Relaxed structures from a DFT study of the aqueous cleavage of the Si-N bond of Si(NH2)2(OH)-N(SiH3)2 (a cluster model of silicon nitride) by F⁻; 3 further explicit waters

They can include metastable forms and fragments. Learned potentials proposed many of the starting structures.

The reactants' complex (1 F, 17 H, 3 N, 4 O and 3 Si atoms, charge -1, singlet), relaxed in B3LYP-D4 in a continuum of water:
28
pbc="F F F"
N 1.456 -1.168 0.547
Si 0.61 0.296 0.208
N 0.101 0.877 1.752
O -0.715 0.097 -0.734
N 1.58 1.366 -0.755
Si 3.106 1.948 -0.155
Si 1.045 1.874 -2.333
F -2.471 -1.637 -0.007
O -4.871 -1.492 -1.02
O -1.956 -1.03 2.557
O -0.407 -3.346 -0.048
H 1.646 -1.403 1.52
H 2.262 -1.41 -0.029
H 0.805 0.947 2.487
H -0.467 1.725 1.758
H -1.419 -0.562 -0.461
H 3.157 3.433 -0.17
H 4.243 1.45 -0.971
H 3.276 1.475 1.24
H 2.121 2.743 -2.882
H -0.207 2.668 -2.286
H 0.853 0.735 -3.263
H -5.362 -0.881 -0.452
H -3.962 -1.536 -0.617
H -1.237 -0.38 2.382
H -2.227 -1.308 1.649
H -1.239 -2.816 -0.057
H 0.278 -2.664 0.14

The products' complex (1 F, 17 H, 3 N, 4 O and 3 Si atoms, charge -1, singlet), relaxed in B3LYP-D4 in a continuum of water:
28
pbc="F F F"
N -1.612 2.281 -0.201
Si -2.092 0.699 0.259
N -1.945 0.646 1.981
O -1.383 -0.57 -0.384
N 1.488 -0.3 -0.388
Si 1.971 1.13 -1.233
Si 2.383 -1.766 -0.181
F -3.678 0.688 -0.186
O -0.891 -2.659 1.162
O 0.903 0.663 2.416
O -1.082 -0.811 -2.999
H -0.679 2.6 0.05
H -1.853 2.618 -1.132
H -2.127 -0.25 2.434
H -2.392 1.39 2.517
H 0.452 -0.427 -0.365
H 1.331 1.234 -2.573
H 1.601 2.354 -0.476
H 3.444 1.101 -1.407
H 1.899 -2.855 -1.071
H 2.297 -2.261 1.217
H 3.806 -1.488 -0.498
H -0.32 -2.319 1.865
H -1.082 -1.862 0.583
H 1.222 0.355 1.543
H -0.08 0.697 2.306
H -1.2 -0.702 -2.008
H -0.382 -0.185 -3.232

An intermediate (1 F, 17 H, 3 N, 4 O and 3 Si atoms, charge -1, singlet), relaxed in B3LYP-D4 in a continuum of water:
28
pbc="F F F"
N 0.439 -1.501 -0.571
Si 0.34 0.129 0.092
N -0.801 0.555 1.364
O 1.635 -0.268 1.215
N 1.233 1.435 -0.722
Si 0.374 2.585 -1.688
Si 2.956 1.463 -0.571
F -1.027 0.42 -1.069
O -0.903 -3.499 0.786
O -3.429 -0.823 -0.703
O -2.566 -1.567 1.891
H -0.411 -2.76 0.307
H 0.09 -1.606 -1.523
H -1.916 -0.818 1.766
H -2.592 -0.357 -0.914
H -1.529 1.221 1.111
H -0.823 3.134 -1.001
H -0.037 2.098 -3.032
H 1.277 3.745 -1.936
H 3.59 0.159 -0.891
H 3.454 1.905 0.76
H 3.489 2.443 -1.559
H -0.253 -3.874 1.399
H 1.772 0.38 1.919
H 1.364 -1.923 -0.511
H -0.406 0.821 2.265
H -2.048 -2.353 1.605
H -3.271 -1.144 0.212

A reactant or product on its own (11 H, 3 N, 1 O and 3 Si atoms, singlet), relaxed in B3LYP-D4 in a continuum of water:
18
pbc="F F F"
N 1.987 1.061 -0.65
Si 0.442 0.92 0.064
N -0.591 1.899 -0.873
O 0.625 1.279 1.675
N -0.298 -0.651 0.162
Si -0.706 -1.479 -1.315
Si -0.677 -1.384 1.695
H 2.804 0.683 -0.176
H 2.095 1.005 -1.66
H -1.601 1.843 -0.77
H -0.3 2.818 -1.198
H 1.101 2.09 1.905
H -0.417 -2.929 -1.187
H 0.102 -0.922 -2.426
H -2.144 -1.333 -1.663
H 0.535 -1.674 2.501
H -1.361 -2.672 1.405
H -1.596 -0.552 2.509
